Relaxed point defects in Ti3N (R-3c)

Each is one defect in a periodic cell, named by the atoms that it adds and removes. Nearby atoms may have rearranged, and its site needn't be the most stable one. Unless it was free, the lattice is the bulk crystal's, which may come from another functional.

One interstitial H atom (HN8Ti24), relaxed in r2SCAN with the lattice free:
33
Lattice="0 -5.9268 9.6654 5.1328 2.9634 9.6654 0 0 14.4981" pbc="T T T"
N 0.003 0.001 0.024
N 2.567 1.478 4.857
Ti 0.782 -1.484 6.066
Ti 1.66 -0.081 8.481
H 2.567 1.478 9.611
N 2.569 -1.49 9.689
Ti 0.789 -4.452 10.901
Ti 0.891 -1.55 10.899
Ti 3.358 -0.004 10.894
N 2.567 1.478 12.121
Ti 1.678 -3.025 13.313
Ti 1.678 0.051 13.312
Ti 4.247 1.422 13.312
N 5.128 -0.003 14.522
Ti 0.89 -4.505 15.728
Ti 3.356 -2.969 15.728
Ti 0.894 -1.422 15.732
Ti 3.458 -0.059 15.733
N 2.572 -1.487 16.937
Ti 1.67 -2.884 18.147
Ti 4.247 -1.539 18.145
Ti 1.778 -0.003 18.146
Ti 4.244 1.536 18.146
Ti 0.888 -4.393 20.559
Ti 3.454 -3.023 20.559
Ti 3.454 0.055 20.561
N 5.129 -0.008 21.77
Ti 1.775 -2.965 22.978
Ti 4.246 -1.432 22.977
Ti 4.37 1.472 22.98
Ti 3.453 -2.908 25.399
N 5.132 -2.961 26.602
Ti 4.34 -1.485 27.81
